Relaxed structures: I4/mmm In(001) on Ccce AuSn4(010)

4 cells of In(001) on 1 of AuSn4(010), with [010] along [001]; the film is strained by −1.2% and −1.5% in the plane and +3.2% along its normal. The learned potential PET-MAD placed the film on the substrate, for up to three pairs of terminations. DFT then relaxed up to 6 Å on each side of the interface, with the rest of the substrate held and the rest of the film rigid, and the same atoms of each slab alone.

The strained slab of I4/mmm In(001) alone (In20), relaxed in r2SCAN+rVV10:
20
Lattice="6.5157 0 0 0 6.5326 0 0 0 23.04" pbc="T T F"
In 2.167 1.273 6.617
In 5.425 1.273 6.617
In 2.167 4.539 6.617
In 5.425 4.539 6.617
In 0.538 2.907 9.063
In 3.796 2.907 9.063
In 0.538 6.173 9.063
In 3.796 6.173 9.063
In 2.169 1.275 11.519
In 5.426 1.275 11.519
In 2.169 4.542 11.519
In 5.426 4.542 11.519
In 0.539 2.9 13.912
In 3.797 2.9 13.912
In 0.539 6.166 13.912
In 3.797 6.166 13.912
In 2.168 1.27 16.317
In 5.426 1.27 16.317
In 2.168 4.537 16.317
In 5.426 4.537 16.317
